Relaxed structures: MgMoO4

In MgMoO4, one Mo atom in 4 was replaced by Na, Cr or Pd. All runs used one cell of 24 atoms, in which the atoms and the lattice relaxed.

Na substituting for Mo in MgMoO4 (P2/c), 1 in 4, spin-polarized, relaxed in HSE06:
24
Lattice="-4.7178 0 -5.0096 4.8444 0 -5.1189 -4.7811 -5.8577 0.0547" pbc="T T T"
Mg 0.111 -0.904 -8.862
Mo -2.468 -3.973 -8.78
O -1.231 -2.351 -8.31
O -5.869 -5.198 -8.004
O -3.513 -3.652 -7.409
O 1.228 -0.828 -7.025
Na -2.311 -1.89 -6.303
Mg -4.768 -4.851 -6.239
O -6.247 -3.636 -5.514
O -0.812 -0.565 -5.394
O -1.11 -3.652 -5.197
O 1.503 -2.278 -4.743
O -3.464 -4.836 -4.577
O -8.316 -5.198 -4.493
O -3.392 -2.351 -4.296
Mo -2.155 -3.973 -3.826
Mg 0.047 -1.274 -3.798
O -6.003 -4.836 -2.91
O -1.408 -2.278 -2.853
O 0.907 -0.565 -2.202
O -3.22 -3.636 -1.973
Mg -4.699 -4.851 -1.248
Mo -2.375 -1.889 -1.239
O -1.133 -0.828 -0.571

Na substituting for Mo in MgMoO4 (P2/c), 1 in 4, spin-polarized, relaxed in PBEsol (doubtful):
24
Lattice="-4.6275 0 -5.1421 4.6946 0 -5.1987 -4.6611 -5.8051 0.0283" pbc="T T T"
Mg 0.059 -0.88 -9.048
Mo -2.397 -3.923 -8.911
O -1.345 -2.308 -8.625
O -5.765 -5.082 -8.206
O -3.424 -3.711 -7.494
O 1.068 -0.835 -7.096
Mg -4.723 -4.851 -6.428
Na -2.289 -1.993 -6.449
O -6.102 -3.569 -5.672
O -0.855 -0.635 -5.609
O -1.153 -3.711 -5.403
O 1.425 -2.166 -4.771
O -8.134 -5.082 -4.636
O -3.487 -4.927 -4.636
O -3.232 -2.308 -4.273
Mo -2.18 -3.923 -3.987
Mg 0.025 -0.87 -3.878
O -5.785 -4.927 -3.064
O -1.375 -2.166 -2.984
O 0.905 -0.635 -2.147
O -3.17 -3.569 -2.027
Mg -4.549 -4.851 -1.271
Mo -2.322 -1.904 -1.278
O -1.017 -0.835 -0.66

Na substituting for Mo in MgMoO4 (P2/c), 1 in 4, spin-polarized, relaxed in r2SCAN:
24
Lattice="-4.6928 0 -5.0784 4.7507 0 -5.1251 -4.7218 -5.8048 0.0233" pbc="T T T"
Mo -2.472 -3.945 -8.852
Mg 0.051 -0.877 -8.928
O -1.264 -2.338 -8.412
O -5.844 -5.141 -8.092
O -3.494 -3.659 -7.443
O 1.129 -0.791 -7.053
Na -2.325 -1.957 -6.366
Mg -4.75 -4.839 -6.326
O -6.175 -3.583 -5.595
O -0.908 -0.578 -5.479
O -1.156 -3.659 -5.288
O 1.443 -2.217 -4.734
O -8.249 -5.141 -4.593
O -3.5 -4.884 -4.585
O -3.385 -2.338 -4.319
Mo -2.177 -3.945 -3.879
Mg 0.022 -1.015 -3.826
O -5.9 -4.884 -3.021
O -1.4 -2.217 -2.919
O 0.952 -0.578 -2.174
O -3.225 -3.583 -2.011
Mg -4.65 -4.839 -1.28
Mo -2.354 -1.86 -1.264
O -1.086 -0.791 -0.6

Cr substituting for Mo in MgMoO4 (P2/c), 1 in 4, relaxed in HSE06:
24
Lattice="-4.6561 0 -4.812 4.6818 0 -4.8265 -4.6689 -5.6833 0.0073" pbc="T T T"
Mo -2.322 -3.909 -8.389
Mg 0.023 -1.04 -8.434
O -5.801 -4.971 -7.689
O -1.357 -2.223 -7.434
O -3.325 -3.448 -6.934
O -3.408 -0.78 -6.71
O 1.144 -0.697 -6.743
Mg -4.661 -4.619 -6.017
Cr -2.318 -1.757 -6.02
O -1.228 -0.78 -5.331
O 3.557 -0.697 -5.312
O -5.973 -3.417 -5.064
O -1.311 -3.448 -5.106
O -3.28 -2.223 -4.607
O 1.337 -2.235 -4.533
O -8.173 -4.971 -4.338
O -3.531 -5.002 -4.337
Mo -2.315 -3.909 -3.652
Mg 0.01 -1.03 -3.614
O -5.787 -5.002 -2.878
O -1.318 -2.235 -2.696
O -3.346 -3.417 -2.151
Mg -4.658 -4.619 -1.197
Mo -2.331 -1.768 -1.201

Cr substituting for Mo in MgMoO4 (P2/c), 1 in 4, relaxed in PBEsol:
24
Lattice="-4.6611 0 -4.8244 4.6855 0 -4.8376 -4.6733 -5.6622 0.0066" pbc="T T T"
Mg 0.021 -1.021 -8.454
Mo -2.321 -3.887 -8.406
O -5.794 -4.963 -7.718
O -1.358 -2.213 -7.477
O -3.327 -3.422 -6.926
O 1.133 -0.68 -6.758
O -3.437 -0.761 -6.725
Mg -4.672 -4.631 -6.034
Cr -2.321 -1.761 -6.035
O -1.206 -0.761 -5.346
O 3.57 -0.68 -5.326
O -5.974 -3.403 -5.089
O -1.316 -3.422 -5.145
O -3.285 -2.213 -4.594
O 1.334 -2.233 -4.531
O -8.195 -4.963 -4.339
O -3.548 -4.997 -4.349
Mo -2.322 -3.887 -3.665
Mg 0.009 -1.014 -3.623
O -5.781 -4.997 -2.884
O -1.316 -2.233 -2.715
O -3.354 -3.403 -2.145
Mg -4.657 -4.631 -1.199
Mo -2.334 -1.767 -1.204

Cr substituting for Mo in MgMoO4 (P2/c), 1 in 4, relaxed in r2SCAN:
24
Lattice="-4.6594 0 -4.835 4.6714 0 -4.8363 -4.6654 -5.6763 0.0006" pbc="T T T"
Mg 0.011 -1.019 -8.462
Mo -2.331 -3.908 -8.417
O -5.798 -4.978 -7.725
O -1.361 -2.212 -7.475
O -3.339 -3.44 -6.947
O 1.126 -0.683 -6.772
O -3.434 -0.758 -6.743
Mg -4.673 -4.647 -6.045
Cr -2.325 -1.752 -6.044
O -1.217 -0.758 -5.346
O 3.554 -0.683 -5.318
O -5.967 -3.418 -5.096
O -1.311 -3.44 -5.142
O -3.289 -2.212 -4.614
O 1.321 -2.232 -4.539
O -8.184 -4.978 -4.362
O -3.543 -5.009 -4.366
Mo -2.319 -3.908 -3.671
Mg 0.005 -1.012 -3.627
O -5.779 -5.009 -2.886
O -1.312 -2.232 -2.714
O -3.355 -3.418 -2.157
Mg -4.648 -4.647 -1.207
Mo -2.331 -1.763 -1.209

Pd substituting for Mo in MgMoO4 (P2/c), 1 in 4, spin-polarized, relaxed in HSE06:
24
Lattice="-4.6264 0 -4.9514 4.6788 0 -4.9927 -4.6526 -5.6621 0.0207" pbc="T T T"
Mo -2.152 -3.843 -8.709
Mg 0.046 -0.935 -8.701
O -5.788 -4.898 -7.975
O -1.29 -2.236 -7.889
O -3.291 -3.424 -7.157
O 1.142 -0.671 -6.949
Mg -4.636 -4.646 -6.261
Pd -2.294 -2.044 -6.205
O 3.576 -0.671 -5.501
O -1.098 -0.711 -5.45
O -5.914 -3.447 -5.256
O -1.296 -3.424 -5.253
O 1.356 -2.21 -4.755
O -3.527 -4.99 -4.457
O -3.297 -2.236 -4.521
O -8.104 -4.898 -4.393
Mo -2.435 -3.843 -3.701
Mg 0.02 -1.09 -3.729
O -5.739 -4.99 -2.96
O -1.317 -2.21 -2.703
O -3.352 -3.447 -2.161
O 1.138 -0.711 -2.008
Mg -4.63 -4.646 -1.155
Mo -2.32 -1.726 -1.233

Pd substituting for Mo in MgMoO4 (P2/c), 1 in 4, spin-polarized, relaxed in PBEsol:
24
Lattice="-4.6273 0 -4.9164 4.6986 0 -4.9751 -4.6629 -5.6498 0.0293" pbc="T T T"
Mo -2.173 -3.851 -8.653
Mg 0.062 -0.929 -8.655
O -5.756 -4.916 -7.917
O -1.266 -2.223 -7.82
O -3.285 -3.407 -7.113
O 1.163 -0.661 -6.931
Mg -4.65 -4.674 -6.19
Pd -2.287 -1.961 -6.168
O 3.589 -0.661 -5.463
O -1.094 -0.681 -5.426
O -5.914 -3.421 -5.212
O -1.289 -3.407 -5.222
O 1.367 -2.224 -4.707
O -3.308 -2.223 -4.515
O -3.535 -4.99 -4.439
O -8.144 -4.916 -4.359
Mo -2.401 -3.851 -3.682
Mg 0.027 -1.07 -3.709
O -5.738 -4.99 -2.921
O -1.314 -2.224 -2.712
O -3.359 -3.421 -2.148
O 1.147 -0.681 -1.992
Mg -4.622 -4.674 -1.17
Mo -2.323 -1.739 -1.222

Pd substituting for Mo in MgMoO4 (P2/c), 1 in 4, spin-polarized, relaxed in r2SCAN:
24
Lattice="-4.6239 0 -4.9552 4.6725 0 -4.9931 -4.6482 -5.6632 0.0189" pbc="T T T"
Mo -2.16 -3.854 -8.71
Mg 0.042 -0.918 -8.705
O -5.773 -4.917 -7.971
O -1.273 -2.236 -7.891
O -3.297 -3.423 -7.16
O 1.131 -0.661 -6.963
Mg -4.64 -4.669 -6.254
Pd -2.294 -2.006 -6.208
O 3.578 -0.661 -5.491
O -1.105 -0.691 -5.45
O -5.901 -3.444 -5.262
O -1.29 -3.423 -5.256
O 1.346 -2.214 -4.746
O -3.533 -5.009 -4.473
O -3.314 -2.236 -4.525
O -8.111 -4.917 -4.407
Mo -2.428 -3.854 -3.707
Mg 0.018 -1.072 -3.731
O -5.727 -5.009 -2.951
O -1.31 -2.214 -2.715
O -3.359 -3.444 -2.162
O 1.141 -0.691 -2.012
Mg -4.62 -4.669 -1.17
Mo -2.318 -1.726 -1.234
